Relaxed structures from a DFT study of B in place of Ga paired with Sc in place of Ga at the 180° domain wall on (10-10) in wurtzite GaN

They can include metastable forms and reference structures, such as a clean host or a free molecule. Learned potentials proposed many of the starting structures, and made any amorphous part.

The defect with the wall at one place (BGa106N108Sc), relaxed in r2SCAN+rVV10:
216
Lattice="10.3488 0 0 0 9.5308 0 0.0003 1.5883 24.8542" pbc="T T T"
N 2.854 2.295 0.963
Ga 4.834 2.294 0.972
N 8.029 2.294 0.96
Ga 10.009 2.296 0.967
N 2.854 5.47 0.958
Ga 4.833 5.47 0.967
N 8.031 5.471 0.951
Ga 10.011 5.469 0.951
N 2.854 8.647 0.964
Ga 4.834 8.647 0.972
N 8.029 8.648 0.961
Ga 10.009 8.646 0.967
Ga 2.227 0.706 1.842
Ga 7.402 0.706 1.84
Ga 2.227 3.884 1.841
Ga 7.403 3.885 1.838
N 0.286 7.055 1.85
Ga 2.227 7.058 1.84
Ga 7.403 7.057 1.837
N 0.286 0.706 1.854
N 5.461 0.706 1.859
N 0.286 3.885 1.852
N 5.462 3.884 1.857
N 5.462 7.057 1.857
N 2.864 0.708 3.687
Ga 4.812 0.707 3.699
N 8.039 0.708 3.686
Ga 9.986 0.708 3.695
N 2.865 3.885 3.687
Ga 4.812 3.885 3.698
N 8.039 3.886 3.685
Ga 9.986 3.886 3.695
N 2.865 7.06 3.686
Ga 4.812 7.06 3.697
N 8.039 7.06 3.684
Ga 9.986 7.059 3.692
N 0.277 2.297 4.604
Ga 2.225 2.297 4.596
N 5.452 2.296 4.608
Ga 7.4 2.297 4.595
N 0.277 5.474 4.608
Ga 2.225 5.473 4.597
N 5.452 5.473 4.609
Ga 7.4 5.473 4.597
N 0.277 8.648 4.601
Ga 2.225 8.649 4.595
N 5.452 8.649 4.607
Ga 7.399 8.649 4.593
N 2.874 2.299 6.436
N 8.048 2.298 6.436
N 2.874 5.475 6.438
N 8.048 5.476 6.438
N 2.875 8.65 6.435
N 8.048 8.651 6.434
Ga 9.99 8.651 6.447
Ga 4.816 2.298 6.454
Ga 9.99 2.298 6.451
Ga 4.815 5.475 6.456
Ga 9.99 5.477 6.455
Ga 4.816 8.65 6.453
N 0.269 0.707 7.328
Ga 2.249 0.708 7.322
N 5.441 0.708 7.333
Ga 7.422 0.708 7.323
N 0.267 3.886 7.333
Ga 2.247 3.886 7.325
N 5.443 3.886 7.335
Ga 7.423 3.886 7.325
N 0.268 7.068 7.336
Ga 2.247 7.064 7.326
N 5.442 7.063 7.337
Ga 7.422 7.065 7.327
Ga 0.336 0.706 9.271
N 2.316 0.71 9.266
Ga 5.509 0.709 9.277
N 7.488 0.709 9.266
Ga 0.332 3.889 9.277
N 2.312 3.888 9.269
Ga 5.51 3.888 9.279
N 7.49 3.888 9.27
Ga 0.335 7.077 9.281
N 2.315 7.068 9.271
Ga 5.509 7.066 9.281
N 7.489 7.069 9.272
Ga 2.94 2.299 10.148
Ga 8.115 2.296 10.147
Ga 2.94 5.477 10.149
Ga 8.116 5.479 10.15
N 4.881 2.298 10.164
N 10.057 2.29 10.152
N 4.881 5.476 10.166
N 10.056 5.486 10.152
Ga 2.939 8.656 10.156
N 4.882 8.655 10.172
Ga 8.115 8.657 10.158
N 10.058 8.663 10.186
Ga 0.36 2.296 11.986
N 2.309 2.3 11.995
Ga 5.531 2.292 12.001
N 7.472 2.289 11.989
Ga 0.357 5.483 11.989
N 2.307 5.474 11.996
Ga 5.531 5.48 12.005
N 7.474 5.484 11.996
Ga 0.355 8.674 12.034
N 2.301 8.66 12.002
Ga 5.534 8.656 12.011
N 7.483 8.661 12.006
N 10.036 3.885 12.836
Ga 2.957 3.886 12.914
N 4.912 3.885 12.919
Ga 8.099 3.883 12.89
Ga 2.936 7.066 12.911
N 4.886 7.066 12.915
Ga 8.116 7.066 12.915
N 10.068 7.069 12.922
Ga 2.936 10.245 12.923
N 4.889 10.242 12.925
Ga 8.115 10.25 12.93
N 10.07 10.274 12.978
Ga 5.524 7.066 14.75
N 7.466 7.068 14.748
Sc 0.293 3.843 14.815
N 2.355 3.889 14.751
Ga 5.536 3.866 14.765
N 7.528 3.857 14.768
Ga 0.357 7.082 14.763
N 2.309 7.062 14.752
Ga 0.356 10.246 14.844
N 2.299 10.236 14.758
Ga 5.521 10.249 14.765
N 7.48 10.251 14.768
Ga 2.881 2.291 15.709
N 4.848 2.292 15.687
Ga 8.147 2.264 15.745
Ga 2.961 5.475 15.668
N 4.913 5.47 15.67
Ga 8.091 5.493 15.683
N 10.024 5.561 15.716
Ga 2.944 8.648 15.671
Ga 8.107 8.649 15.671
N 10.051 8.648 15.677
N 4.893 8.651 15.671
N 10.117 2.202 16.011
B 0.331 2.244 17.515
N 2.022 2.277 17.504
Ga 5.497 2.288 17.51
N 7.423 2.286 17.518
Ga 0.347 5.43 17.512
N 7.48 5.447 17.523
N 2.293 5.466 17.496
Ga 5.519 5.452 17.515
N 2.289 8.64 17.498
Ga 0.346 8.694 17.5
Ga 5.522 8.659 17.509
N 7.488 8.663 17.514
N 10.141 3.651 18.287
N 10.147 10.434 18.323
Ga 2.854 3.842 18.394
Ga 8.162 3.833 18.391
N 4.822 3.865 18.405
Ga 2.936 7.055 18.412
N 4.889 7.057 18.41
Ga 8.113 7.056 18.416
N 10.064 7.062 18.416
N 4.827 10.242 18.407
Ga 2.861 10.257 18.4
Ga 8.164 10.271 18.398
Ga 0.347 3.826 20.188
N 2.291 3.87 20.246
Ga 5.516 3.874 20.227
N 7.479 3.873 20.219
Ga 0.353 7.057 20.243
N 2.302 7.055 20.246
Ga 5.522 7.055 20.248
N 7.471 7.056 20.247
Ga 5.517 10.235 20.23
N 7.48 10.235 20.223
Ga 0.352 10.274 20.208
N 2.296 10.236 20.252
N 10.064 5.438 21.109
Ga 2.94 5.46 21.144
Ga 8.115 5.459 21.136
Ga 2.943 8.647 21.148
Ga 8.116 8.65 21.142
N 10.064 8.667 21.122
Ga 2.946 2.29 21.156
N 4.893 2.29 21.159
Ga 8.109 2.29 21.151
N 10.051 2.29 21.167
N 4.888 5.461 21.153
N 4.89 8.648 21.156
Ga 0.351 2.292 23
N 2.292 2.291 22.991
Ga 5.524 2.291 23.004
N 7.464 2.291 22.987
Ga 0.348 5.456 22.971
N 2.29 5.466 22.981
Ga 5.525 5.465 22.997
N 7.468 5.464 22.977
N 2.29 8.646 22.985
Ga 5.526 8.647 22.999
N 7.467 8.649 22.98
Ga 0.349 8.653 22.979
Ga 2.918 3.881 23.874
N 4.899 3.881 23.883
Ga 8.094 3.88 23.871
N 10.073 3.882 23.877
Ga 2.916 7.055 23.868
N 4.898 7.056 23.877
Ga 8.093 7.056 23.86
N 10.073 7.054 23.851
Ga 2.919 10.232 23.875
N 4.899 10.233 23.883
Ga 8.095 10.234 23.872
N 10.073 10.232 23.878

The defect with the wall at one place (BGa106N108Sc), relaxed in r2SCAN+rVV10:
216
Lattice="10.3488 0 0 0 9.5308 0 0.0003 1.5883 24.8542" pbc="T T T"
N 2.855 2.304 0.976
Ga 4.835 2.301 0.986
N 8.029 2.303 0.975
Ga 10.009 2.311 0.985
N 2.857 5.473 0.971
Ga 4.836 5.474 0.981
N 8.028 5.475 0.97
Ga 10.008 5.471 0.975
N 2.854 8.653 0.975
Ga 4.834 8.652 0.984
N 8.032 8.653 0.973
Ga 10.012 8.654 0.981
N 0.288 0.721 1.857
Ga 2.228 0.713 1.854
N 5.463 0.71 1.871
Ga 7.404 0.711 1.854
N 0.286 3.897 1.89
Ga 2.229 3.891 1.862
N 5.462 3.889 1.877
Ga 7.405 3.89 1.86
N 0.287 7.055 1.856
Ga 2.229 7.061 1.851
N 5.463 7.063 1.869
Ga 7.404 7.064 1.852
N 2.87 0.718 3.7
Ga 4.813 0.714 3.709
N 8.037 0.708 3.7
Ga 9.987 0.717 3.693
N 2.861 3.895 3.711
Ga 4.811 3.891 3.715
N 8.043 3.894 3.706
Ga 9.989 3.908 3.738
N 2.872 7.054 3.694
Ga 4.813 7.057 3.706
N 8.036 7.065 3.699
Ga 9.984 7.061 3.69
N 0.308 8.65 4.54
N 0.276 2.303 4.626
Ga 2.228 2.301 4.62
N 5.458 2.3 4.619
Ga 7.408 2.3 4.616
Ga 2.229 5.484 4.635
N 5.455 5.477 4.63
Ga 7.408 5.48 4.627
Ga 2.245 8.648 4.594
N 5.432 8.65 4.624
Ga 7.387 8.651 4.618
N 0.274 5.508 4.682
N 2.878 2.302 6.452
Ga 4.82 2.3 6.454
N 8.035 2.296 6.456
Ga 9.987 2.316 6.467
N 2.864 5.485 6.473
Ga 4.824 5.483 6.469
N 8.045 5.47 6.463
Ga 9.988 5.48 6.549
N 2.816 8.622 6.472
Ga 4.808 8.631 6.469
Sc 10.051 8.607 6.519
N 7.989 8.654 6.455
Ga 2.253 0.727 7.387
N 5.431 0.704 7.374
Ga 7.383 0.71 7.373
N 0.32 0.795 7.42
N 0.293 3.882 7.381
Ga 2.237 3.883 7.375
N 5.452 3.885 7.375
Ga 7.4 3.883 7.375
Ga 2.197 7.029 7.449
N 5.496 7.057 7.391
Ga 7.463 7.056 7.413
N 0.227 6.967 7.715
N 2.864 0.681 9.227
Ga 4.825 0.686 9.219
N 8.051 0.701 9.2
Ga 9.997 0.664 9.216
N 2.856 3.897 9.218
Ga 4.822 3.893 9.214
N 8.055 3.874 9.202
Ga 9.999 3.928 9.204
N 8.322 7.042 9.208
B 10.013 7.009 9.219
N 2.921 7.051 9.222
Ga 4.847 7.053 9.214
N 0.198 5.668 10.028
N 0.203 8.416 9.991
N 0.28 2.296 10.12
Ga 2.232 2.29 10.121
N 5.455 2.291 10.114
Ga 7.409 2.289 10.116
Ga 2.18 5.505 10.102
N 5.517 5.476 10.112
Ga 7.484 5.491 10.104
Ga 2.182 8.598 10.095
N 5.522 8.63 10.109
Ga 7.49 8.607 10.098
Ga 9.991 2.291 11.947
N 2.864 5.469 11.928
Ga 4.827 5.469 11.934
Ga 9.992 5.508 11.913
N 2.865 8.638 11.923
Ga 4.828 8.639 11.931
Ga 9.997 8.591 11.893
N 2.873 2.29 11.951
Ga 4.822 2.29 11.952
N 8.042 2.289 11.95
N 8.049 5.47 11.957
N 8.054 8.635 11.95
N 0.28 3.901 12.826
Ga 2.228 3.884 12.846
N 0.28 10.203 12.813
Ga 2.229 10.224 12.84
Ga 7.404 10.225 12.848
N 5.454 3.882 12.86
Ga 7.401 3.881 12.852
N 0.293 7.055 12.871
Ga 2.236 7.055 12.855
N 5.451 7.055 12.863
Ga 7.398 7.055 12.86
N 5.456 10.226 12.857
N 2.877 3.883 14.684
Ga 4.819 3.881 14.704
N 8.054 3.88 14.689
Ga 9.995 3.888 14.683
N 2.881 7.056 14.692
Ga 4.82 7.056 14.708
N 8.052 7.056 14.695
Ga 9.993 7.057 14.704
N 2.877 10.229 14.681
Ga 4.819 10.23 14.701
N 8.055 10.231 14.685
Ga 9.996 10.221 14.675
N 0.272 2.288 15.555
Ga 2.251 2.29 15.564
N 5.446 2.29 15.581
Ga 7.428 2.289 15.572
N 0.271 5.466 15.582
Ga 2.25 5.468 15.576
N 5.446 5.467 15.588
Ga 7.426 5.466 15.579
N 0.272 8.647 15.581
Ga 2.25 8.645 15.575
N 5.446 8.646 15.587
Ga 7.426 8.646 15.579
Ga 0.333 2.292 17.509
N 2.313 2.293 17.509
Ga 5.511 2.292 17.525
N 7.491 2.293 17.517
Ga 0.335 5.469 17.526
N 2.316 5.47 17.519
Ga 5.511 5.469 17.531
N 7.49 5.47 17.522
Ga 0.335 8.649 17.525
N 2.316 8.648 17.518
Ga 5.511 8.648 17.53
N 7.49 8.648 17.522
Ga 2.941 3.88 18.395
N 4.883 3.88 18.415
Ga 8.117 3.88 18.398
N 10.059 3.877 18.409
Ga 2.942 7.059 18.398
N 4.883 7.059 18.417
Ga 8.117 7.059 18.4
N 10.058 7.059 18.413
Ga 2.941 10.238 18.396
N 4.883 10.237 18.416
Ga 8.117 10.237 18.399
N 10.059 10.239 18.411
N 2.306 3.882 20.242
N 7.48 3.882 20.244
N 2.305 7.061 20.244
N 7.48 7.061 20.246
N 2.305 10.239 20.243
N 7.48 10.238 20.245
Ga 0.358 3.881 20.251
Ga 5.532 3.882 20.256
Ga 0.358 7.061 20.253
Ga 5.532 7.06 20.257
Ga 0.358 10.24 20.253
Ga 5.532 10.238 20.256
Ga 2.945 2.296 21.155
N 4.893 2.295 21.168
Ga 8.12 2.296 21.155
N 10.067 2.296 21.166
Ga 2.945 5.471 21.152
N 4.893 5.471 21.165
Ga 8.12 5.471 21.153
N 10.067 5.47 21.16
Ga 2.945 8.65 21.153
N 4.892 8.649 21.166
Ga 8.12 8.65 21.154
N 10.067 8.65 21.163
Ga 0.355 2.299 23.014
N 2.296 2.298 22.997
Ga 5.529 2.297 23.014
N 7.471 2.298 22.997
Ga 0.355 5.473 23.006
N 2.296 5.473 22.993
Ga 5.529 5.473 23.011
N 7.47 5.473 22.993
Ga 0.355 8.651 23.01
N 2.296 8.651 22.995
Ga 5.529 8.651 23.012
N 7.47 8.652 22.994
Ga 2.923 3.887 23.885
N 4.903 3.886 23.896
Ga 8.097 3.887 23.884
N 10.077 3.89 23.894
Ga 2.923 7.061 23.881
N 4.903 7.061 23.892
Ga 8.095 7.062 23.88
N 10.075 7.06 23.887
Ga 2.922 10.24 23.884
N 4.902 10.239 23.894
Ga 8.098 10.239 23.883
N 10.078 10.239 23.891

The defect with the wall at one place (BGa106N108Sc), relaxed in r2SCAN+rVV10:
216
Lattice="10.3488 0 0 0 9.5308 0 0.0003 1.5883 24.8542" pbc="T T T"
N 2.853 2.297 0.963
Ga 4.833 2.297 0.972
N 8.028 2.297 0.96
Ga 10.009 2.298 0.968
N 2.854 5.473 0.961
Ga 4.833 5.472 0.971
N 8.028 5.473 0.959
Ga 10.009 5.471 0.965
N 2.853 8.651 0.963
Ga 4.833 8.65 0.972
N 8.028 8.651 0.961
Ga 10.008 8.651 0.968
Ga 2.227 0.709 1.842
Ga 7.402 0.709 1.841
Ga 2.227 3.886 1.844
Ga 7.402 3.885 1.843
Ga 2.227 7.061 1.841
Ga 7.402 7.061 1.84
N 0.285 0.709 1.856
N 5.461 0.708 1.859
N 0.286 3.886 1.86
N 5.461 3.885 1.861
N 0.286 7.06 1.853
N 5.46 7.061 1.858
N 2.864 0.71 3.689
Ga 4.812 0.71 3.7
N 8.039 0.71 3.688
Ga 9.986 0.71 3.698
N 2.864 3.888 3.691
Ga 4.812 3.887 3.701
N 8.039 3.888 3.69
Ga 9.986 3.889 3.702
N 2.864 7.063 3.687
Ga 4.811 7.062 3.699
N 8.038 7.063 3.686
Ga 9.985 7.063 3.694
N 0.276 2.299 4.609
Ga 2.223 2.299 4.597
N 5.453 2.298 4.609
Ga 7.401 2.299 4.599
N 0.277 5.48 4.611
Ga 2.224 5.478 4.6
N 5.451 5.476 4.612
Ga 7.399 5.477 4.6
N 0.277 8.649 4.604
Ga 2.225 8.651 4.597
N 5.451 8.651 4.609
Ga 7.398 8.651 4.596
N 2.875 2.3 6.436
N 8.049 2.3 6.442
N 2.873 5.483 6.442
N 8.047 5.479 6.442
N 2.874 8.649 6.438
N 8.048 8.653 6.436
Ga 9.989 8.651 6.448
Ga 4.815 2.3 6.454
Ga 9.991 2.301 6.457
Ga 4.814 5.48 6.459
Ga 9.989 5.486 6.458
Ga 4.815 8.65 6.455
N 0.275 0.703 7.321
Ga 2.254 0.709 7.322
N 5.438 0.71 7.334
Ga 7.419 0.708 7.324
N 0.274 3.896 7.322
Ga 2.252 3.889 7.324
N 5.439 3.888 7.337
Ga 7.419 3.89 7.327
Ga 2.24 7.067 7.335
N 5.444 7.066 7.343
Ga 7.424 7.068 7.333
N 0.259 7.074 7.357
Ga 0.334 0.707 9.259
N 2.318 0.712 9.268
Ga 5.505 0.704 9.277
N 7.478 0.699 9.267
Ga 0.331 3.897 9.262
N 2.316 3.886 9.27
Ga 5.505 3.892 9.281
N 7.479 3.897 9.273
Ga 0.332 7.087 9.31
N 2.309 7.071 9.28
Ga 5.51 7.069 9.287
N 7.494 7.073 9.28
Ga 8.097 2.295 10.128
N 10.024 2.297 10.08
Ga 2.956 2.298 10.154
N 4.901 2.297 10.172
Ga 2.935 5.477 10.152
N 4.876 5.479 10.168
Ga 8.116 5.479 10.156
N 10.058 5.481 10.174
Ga 2.935 8.658 10.164
N 4.879 8.654 10.178
Ga 8.114 8.662 10.172
N 10.061 8.686 10.232
N 2.351 2.3 11.998
Ga 5.54 2.278 12.019
N 7.529 2.269 12.015
Ga 0.36 5.494 12.018
N 2.308 5.474 11.999
Ga 5.526 5.478 12.004
N 7.466 5.48 11.996
N 2.299 8.648 12.007
Ga 5.523 8.661 12.019
N 7.48 8.663 12.017
Sc 0.292 2.254 12.063
Ga 0.359 8.659 12.101
Ga 2.958 3.886 12.914
N 4.912 3.882 12.917
Ga 8.089 3.905 12.929
Ga 2.942 7.06 12.918
N 4.891 7.063 12.92
Ga 8.105 7.061 12.918
N 10.05 7.06 12.925
N 4.847 10.236 12.935
N 10.023 3.972 12.964
Ga 2.879 10.235 12.955
Ga 8.145 10.208 12.992
N 10.116 10.147 13.259
N 2.293 3.878 14.744
Ga 0.345 7.105 14.749
N 2.289 7.052 14.746
Ga 0.347 3.842 14.761
Ga 5.519 3.864 14.763
N 7.479 3.859 14.771
Ga 5.522 7.071 14.758
N 7.487 7.075 14.762
B 0.331 10.188 14.764
N 2.021 10.22 14.752
Ga 5.497 10.231 14.759
N 7.423 10.228 14.766
N 10.14 2.063 15.535
Ga 8.161 2.246 15.64
Ga 2.852 2.254 15.643
Ga 2.859 8.669 15.648
Ga 8.163 8.683 15.648
N 10.146 8.846 15.571
N 4.822 2.277 15.653
Ga 2.934 5.467 15.66
N 4.888 5.469 15.658
Ga 8.111 5.468 15.665
N 10.063 5.474 15.664
N 4.826 8.654 15.655
Ga 0.347 2.238 17.435
N 2.29 2.282 17.494
Ga 5.517 2.286 17.474
N 7.479 2.285 17.468
Ga 0.353 5.469 17.49
N 2.302 5.467 17.494
Ga 5.523 5.467 17.494
N 7.471 5.468 17.495
N 2.295 8.648 17.5
Ga 5.518 8.647 17.477
N 7.479 8.647 17.472
Ga 0.353 8.686 17.455
N 10.063 3.85 18.357
Ga 2.936 3.872 18.397
N 4.887 3.873 18.401
Ga 8.111 3.871 18.391
Ga 2.939 7.059 18.402
N 4.889 7.06 18.403
Ga 8.112 7.062 18.396
N 10.063 7.079 18.37
Ga 2.942 10.232 18.409
N 4.892 10.233 18.407
Ga 8.104 10.233 18.405
N 10.05 10.232 18.414
Ga 0.348 3.868 20.212
N 2.298 3.878 20.233
Ga 5.524 3.878 20.237
N 7.476 3.877 20.23
Ga 0.348 7.066 20.22
N 2.299 7.058 20.236
Ga 5.525 7.059 20.239
N 7.476 7.06 20.234
Ga 0.35 10.235 20.24
N 2.3 10.234 20.243
Ga 5.523 10.234 20.244
N 7.472 10.234 20.24
Ga 2.941 2.293 21.149
Ga 8.117 2.292 21.147
Ga 2.94 5.468 21.142
Ga 8.118 5.468 21.138
N 10.065 5.466 21.128
Ga 2.942 8.645 21.15
Ga 8.117 8.646 21.148
N 4.888 2.293 21.158
N 10.063 2.294 21.153
N 4.888 5.468 21.152
N 4.888 8.645 21.158
N 10.063 8.645 21.154
Ga 0.351 2.295 22.997
N 2.292 2.295 22.987
Ga 5.525 2.294 23.002
N 7.466 2.294 22.985
Ga 0.35 5.469 22.982
N 2.291 5.47 22.981
Ga 5.525 5.47 22.997
N 7.468 5.47 22.978
Ga 0.351 8.646 22.998
N 2.292 8.647 22.987
Ga 5.525 8.647 23.002
N 7.466 8.648 22.985
Ga 2.919 3.884 23.873
N 4.899 3.883 23.883
Ga 8.094 3.884 23.87
N 10.073 3.885 23.876
Ga 2.919 7.057 23.871
N 4.899 7.057 23.881
Ga 8.094 7.057 23.869
N 10.073 7.055 23.874
Ga 2.919 10.236 23.873
N 4.899 10.236 23.883
Ga 8.094 10.236 23.872
N 10.074 10.236 23.878

The defect with the wall at one place (BGa106N108Sc), relaxed in r2SCAN+rVV10:
216
Lattice="10.3488 0 0 0 9.5308 0 0.0003 1.5883 24.8542" pbc="T T T"
N 2.854 2.298 0.963
Ga 4.833 2.297 0.972
N 8.028 2.298 0.96
Ga 10.009 2.299 0.966
N 2.854 5.473 0.962
Ga 4.833 5.473 0.972
N 8.028 5.473 0.958
Ga 10.009 5.471 0.963
N 2.854 8.651 0.963
Ga 4.833 8.65 0.973
N 8.028 8.651 0.961
Ga 10.009 8.651 0.966
Ga 2.227 0.709 1.843
Ga 7.402 0.709 1.842
Ga 2.228 3.886 1.845
Ga 7.403 3.886 1.843
Ga 2.228 7.062 1.843
Ga 7.402 7.062 1.84
N 0.286 0.709 1.855
N 5.461 0.709 1.861
N 0.286 3.886 1.858
N 5.461 3.885 1.862
N 0.286 7.061 1.851
N 5.46 7.061 1.86
N 2.863 0.711 3.689
Ga 4.81 0.71 3.699
N 8.038 0.711 3.687
Ga 9.985 0.711 3.693
N 2.863 3.889 3.692
Ga 4.81 3.888 3.701
N 8.038 3.889 3.689
Ga 9.985 3.89 3.697
N 2.864 7.064 3.688
Ga 4.81 7.063 3.699
N 8.037 7.064 3.685
Ga 9.984 7.064 3.687
N 0.277 2.299 4.604
Ga 2.227 2.299 4.605
N 5.452 2.299 4.612
Ga 7.403 2.3 4.603
N 0.277 5.482 4.606
Ga 2.228 5.478 4.607
N 5.451 5.476 4.614
Ga 7.402 5.478 4.605
N 0.277 8.649 4.599
Ga 2.228 8.652 4.604
N 5.451 8.653 4.611
Ga 7.401 8.652 4.601
N 2.863 2.3 6.445
N 8.039 2.301 6.443
Ga 9.991 2.302 6.442
N 2.864 5.482 6.448
N 8.037 5.481 6.445
Ga 9.988 5.491 6.445
Ga 9.986 8.648 6.435
N 2.865 8.653 6.443
N 8.036 8.653 6.44
Ga 4.813 2.3 6.45
Ga 4.814 5.479 6.455
Ga 4.814 8.654 6.451
N 0.279 0.7 7.338
Ga 7.391 0.711 7.349
N 0.278 3.902 7.34
Ga 2.225 0.71 7.356
N 5.445 0.712 7.37
Ga 2.224 3.89 7.355
N 5.448 3.887 7.37
Ga 7.394 3.89 7.353
N 0.272 7.076 7.381
Ga 2.22 7.07 7.36
N 5.449 7.068 7.372
Ga 7.397 7.069 7.36
N 2.87 0.712 9.2
Ga 4.814 0.714 9.22
N 8.045 0.706 9.182
Ga 9.984 0.702 9.169
N 2.873 3.886 9.197
Ga 4.816 3.883 9.219
N 8.046 3.894 9.191
Ga 9.988 3.907 9.177
N 2.865 7.076 9.201
Ga 4.809 7.072 9.216
N 8.047 7.072 9.202
Ga 9.988 7.085 9.237
N 0.254 2.3 9.998
Ga 2.225 2.301 10.08
N 5.466 2.298 10.107
Ga 7.442 2.295 10.08
N 0.269 5.483 10.095
Ga 2.249 5.478 10.082
N 5.434 5.479 10.091
Ga 7.415 5.48 10.08
Ga 2.232 8.661 10.101
N 5.441 8.657 10.104
Ga 7.42 8.661 10.092
N 0.247 8.686 10.152
N 2.323 2.299 12.017
Ga 5.525 2.277 12.046
N 7.58 2.267 12.034
Ga 0.343 5.5 12.044
N 2.325 5.475 12.024
Ga 5.501 5.476 12.034
N 7.473 5.48 12.024
N 2.317 8.645 12.038
Ga 5.498 8.663 12.047
N 7.493 8.666 12.038
Sc 0.225 2.256 12.062
Ga 0.349 8.662 12.131
Ga 2.948 3.88 12.901
N 4.899 3.875 12.92
Ga 8.098 3.912 12.927
Ga 2.947 7.058 12.914
N 4.886 7.064 12.925
Ga 8.109 7.062 12.906
N 10.045 7.064 12.929
Ga 2.869 10.242 12.947
N 4.835 10.242 12.937
N 10.024 3.984 12.973
Ga 8.156 10.198 12.991
N 10.119 10.141 13.27
N 2.297 3.877 14.743
N 2.29 7.051 14.747
Ga 0.354 3.841 14.765
Ga 5.52 3.863 14.769
N 7.479 3.859 14.769
Ga 0.348 7.105 14.756
Ga 5.529 7.071 14.765
N 7.491 7.076 14.759
B 0.338 10.186 14.769
N 2.022 10.219 14.755
Ga 5.5 10.231 14.764
N 7.424 10.228 14.765
N 10.141 2.064 15.536
Ga 8.161 2.246 15.638
Ga 2.852 2.253 15.643
Ga 2.859 8.668 15.647
Ga 8.164 8.682 15.647
N 10.147 8.845 15.576
N 4.822 2.276 15.654
Ga 2.934 5.466 15.658
N 4.889 5.469 15.657
Ga 8.112 5.468 15.663
N 10.064 5.473 15.666
N 4.827 8.654 15.655
Ga 0.347 2.238 17.436
N 2.29 2.282 17.495
Ga 5.518 2.286 17.476
N 7.48 2.285 17.467
Ga 0.354 5.469 17.491
N 2.302 5.466 17.494
Ga 5.523 5.467 17.495
N 7.471 5.468 17.494
N 2.296 8.648 17.501
Ga 5.518 8.647 17.478
N 7.48 8.647 17.472
Ga 0.354 8.685 17.458
N 10.063 3.85 18.358
Ga 2.936 3.871 18.398
N 4.887 3.873 18.401
Ga 8.111 3.871 18.39
Ga 2.939 7.059 18.402
N 4.889 7.06 18.403
Ga 8.111 7.061 18.396
N 10.063 7.079 18.372
Ga 2.942 10.232 18.41
N 4.892 10.233 18.407
Ga 8.104 10.232 18.405
N 10.05 10.233 18.415
Ga 0.347 3.868 20.212
N 2.298 3.877 20.233
Ga 5.524 3.877 20.237
N 7.476 3.877 20.23
Ga 0.348 7.066 20.22
N 2.299 7.058 20.236
Ga 5.525 7.059 20.24
N 7.476 7.06 20.234
Ga 0.35 10.235 20.241
N 2.3 10.234 20.243
Ga 5.523 10.234 20.244
N 7.471 10.234 20.24
Ga 2.941 2.293 21.15
Ga 8.117 2.292 21.147
Ga 2.94 5.467 21.142
Ga 8.118 5.468 21.137
N 10.065 5.466 21.128
Ga 8.117 8.646 21.148
N 4.888 2.293 21.158
N 10.062 2.294 21.153
N 4.888 5.468 21.152
Ga 2.942 8.644 21.15
N 4.888 8.645 21.159
N 10.063 8.645 21.154
Ga 0.351 2.296 22.997
N 2.292 2.295 22.988
Ga 5.525 2.294 23.002
N 7.466 2.294 22.984
Ga 0.35 5.469 22.982
N 2.292 5.47 22.982
Ga 5.525 5.47 22.997
N 7.468 5.47 22.977
Ga 0.351 8.646 22.997
N 2.292 8.647 22.988
Ga 5.525 8.647 23.002
N 7.466 8.648 22.985
Ga 2.919 3.884 23.873
N 4.9 3.883 23.883
Ga 8.094 3.884 23.87
N 10.073 3.885 23.875
Ga 2.919 7.057 23.872
N 4.9 7.057 23.882
Ga 8.094 7.058 23.868
N 10.073 7.054 23.873
Ga 2.92 10.236 23.874
N 4.9 10.236 23.884
Ga 8.094 10.237 23.871
N 10.074 10.236 23.877
